Relaxed structures: P-3m1 PtSe2(0001) on P6222 NbGe2(0001)

7 cells of PtSe2(0001) on 4 of NbGe2(0001), with [1-540] along [11-20]; the film is strained by +0.4% and +0.4% in the plane and −0.8% along its normal. The learned potential PET-MAD placed the film on the substrate, for up to three pairs of terminations. DFT then relaxed up to 6 Å on each side of the interface, with the rest of the substrate held and the rest of the film rigid, and the same atoms of each slab alone.

The interface (48 Ge, 24 Nb, 21 Pt and 42 Se atoms), relaxed in r2SCAN+rVV10:
135
Lattice="9.9138 0 0 -4.9569 8.5856 0 0 0 40.32" pbc="T T F"
Ge 0.006 1.468 6.706
Ge 4.963 1.468 6.706
Ge 2.458 2.823 6.698
Ge 7.415 2.823 6.698
Ge -2.472 5.761 6.706
Ge 2.485 5.761 6.706
Ge -0.02 7.116 6.698
Ge 4.937 7.116 6.698
Nb 2.479 0 6.93
Nb 7.436 0 6.93
Nb 0.001 4.293 6.93
Nb 4.957 4.293 6.93
Ge 3.76 0.718 9.034
Ge 8.717 0.718 9.034
Ge -1.288 3.57 9.027
Ge 3.668 3.57 9.027
Ge 1.281 5.01 9.034
Ge 6.238 5.01 9.034
Ge -3.767 7.862 9.027
Ge 1.19 7.862 9.027
Nb 1.235 2.145 9.081
Nb 6.192 2.145 9.081
Nb -1.243 6.438 9.081
Nb 3.714 6.438 9.081
Ge 1.214 0.701 11.298
Ge 6.171 0.701 11.298
Nb -1.239 2.146 11.298
Nb 3.718 2.146 11.298
Ge 1.265 3.592 11.298
Ge 6.222 3.592 11.298
Ge -1.265 4.994 11.298
Ge 3.692 4.994 11.298
Nb -3.718 6.439 11.298
Nb 1.239 6.439 11.298
Ge -1.214 7.885 11.298
Ge 3.743 7.885 11.298
Ge 4.947 1.391 13.541
Ge 7.45 2.904 13.538
Nb 2.478 0.003 13.566
Ge 0.013 1.411 13.58
Ge 2.464 2.887 13.581
Nb 0.009 4.309 13.568
Nb 4.951 4.282 13.558
Ge -2.492 5.697 13.564
Ge 2.483 5.701 13.575
Ge 0.004 7.184 13.573
Ge 4.96 7.186 13.575
Nb 2.483 8.584 13.57
Nb 6.205 2.125 15.729
Ge 3.761 0.711 15.83
Ge 8.713 0.732 15.804
Ge -1.277 3.622 15.801
Ge 3.679 3.591 15.83
Ge 1.279 5.016 15.837
Ge 6.205 4.954 15.827
Nb -1.265 6.454 15.822
Nb 3.721 6.458 15.849
Ge -3.738 7.887 15.825
Nb 1.243 2.165 15.889
Ge 1.207 7.895 15.854
Nb 8.632 2.204 18.001
Nb 6.137 6.371 18.001
Ge 6.313 0.716 18.075
Nb 3.872 2.126 18.065
Ge 6.193 3.497 18.053
Ge 3.708 4.918 18.056
Ge -1.361 5.003 18.108
Nb 1.203 6.463 18.078
Ge -1.286 7.945 18.093
Ge 1.353 0.63 18.244
Ge 1.016 3.747 18.157
Ge 3.898 8.019 18.163
Se 2.626 7.347 20.291
Se -0.545 6.343 20.358
Se 5.707 5.387 20.505
Se 4.816 1.609 20.563
Se -1.388 2.67 20.594
Se 2.129 3.826 20.638
Se 1.376 0.371 20.822
Pt 6.371 3.207 21.801
Pt 3.532 5.593 21.823
Pt 0.68 8.073 21.816
Pt 0.018 4.342 21.884
Pt -2.841 6.865 21.943
Pt 9.162 0.743 21.998
Pt 2.822 1.941 22.104
Se 7.024 1.16 23.124
Se -2.123 4.806 23.111
Se 1.399 6.053 23.091
Se 4.308 3.628 23.198
Se 4.844 7.242 23.169
Se -1.357 8.42 23.239
Se 0.721 2.419 23.381
Se 1.424 0.297 25.739
Se 4.965 1.524 25.739
Se -1.408 2.75 25.739
Se 2.133 3.977 25.739
Se 5.673 5.203 25.739
Se -0.7 6.43 25.739
Se 2.841 7.656 25.739
Pt 9.214 0.706 27.032
Pt 2.841 1.933 27.032
Pt 6.381 3.159 27.032
Pt 0.008 4.386 27.032
Pt 3.549 5.612 27.032
Pt -2.824 6.839 27.032
Pt 0.716 8.065 27.032
Se 7.09 1.115 28.325
Se 0.716 2.342 28.325
Se 4.257 3.568 28.325
Se -2.116 4.795 28.325
Se 1.424 6.021 28.325
Se 4.965 7.248 28.325
Se -1.408 8.474 28.325
Se 1.429 0.292 31.017
Se 4.969 1.518 31.017
Se -1.404 2.745 31.017
Se 2.137 3.971 31.017
Se 5.677 5.198 31.017
Se -0.696 6.424 31.017
Se 2.845 7.651 31.017
Pt 9.219 0.702 32.294
Pt 2.846 1.928 32.294
Pt 6.386 3.155 32.294
Pt 0.013 4.381 32.294
Pt 3.554 5.608 32.294
Pt -2.819 6.834 32.294
Pt 0.721 8.061 32.294
Se 7.094 1.11 33.593
Se 0.72 2.337 33.593
Se 4.261 3.563 33.593
Se -2.112 4.79 33.593
Se 1.429 6.016 33.593
Se 4.969 7.243 33.593
Se -1.404 8.47 33.593

The strained slab of P-3m1 PtSe2(0001) alone (21 Pt and 42 Se atoms), relaxed in r2SCAN+rVV10:
63
Lattice="9.9138 0 0 -4.9569 8.5856 0 0 0 26.88" pbc="T T F"
Se 1.551 0.368 6.88
Se 5.092 1.595 6.879
Se -1.282 2.821 6.88
Se 2.26 4.048 6.879
Se 5.8 5.274 6.879
Se -0.573 6.501 6.879
Se 2.967 7.726 6.879
Pt 9.34 0.777 8.176
Pt 2.968 2.005 8.176
Pt 6.508 3.23 8.176
Pt 0.134 4.457 8.176
Pt 3.676 5.684 8.177
Pt -2.698 6.91 8.176
Pt 0.842 8.136 8.176
Se 7.215 1.185 9.454
Se 0.842 2.412 9.454
Se 4.383 3.639 9.454
Se -1.991 4.865 9.454
Se 1.55 6.091 9.453
Se 5.091 7.319 9.455
Se -1.283 8.545 9.454
Se 1.547 0.376 12.147
Se 5.088 1.602 12.147
Se -1.285 2.829 12.147
Se 2.255 4.056 12.147
Se 5.796 5.282 12.147
Se -0.577 6.508 12.147
Se 2.963 7.735 12.147
Pt 9.337 0.785 13.44
Pt 2.963 2.011 13.44
Pt 6.504 3.238 13.44
Pt 0.131 4.464 13.44
Pt 3.672 5.691 13.44
Pt -2.702 6.917 13.44
Pt 0.839 8.144 13.44
Se 7.212 1.194 14.733
Se 0.839 2.42 14.733
Se 4.38 3.647 14.733
Se -1.993 4.873 14.733
Se 1.547 6.1 14.733
Se 5.088 7.326 14.733
Se -1.285 8.553 14.733
Se 1.551 0.37 17.425
Se 5.092 1.597 17.425
Se -1.281 2.823 17.425
Se 2.259 4.05 17.425
Se 5.8 5.276 17.425
Se -0.573 6.503 17.425
Se 2.967 7.729 17.425
Pt 9.341 0.78 18.703
Pt 2.968 2.007 18.703
Pt 6.509 3.233 18.703
Pt 0.136 4.46 18.703
Pt 3.676 5.686 18.703
Pt -2.697 6.913 18.703
Pt 0.844 8.139 18.703
Se 7.216 1.189 20.001
Se 0.843 2.415 20.001
Se 4.384 3.642 20.001
Se -1.989 4.868 20.001
Se 1.551 6.095 20.001
Se 5.092 7.321 20.001
Se -1.281 8.548 20.001
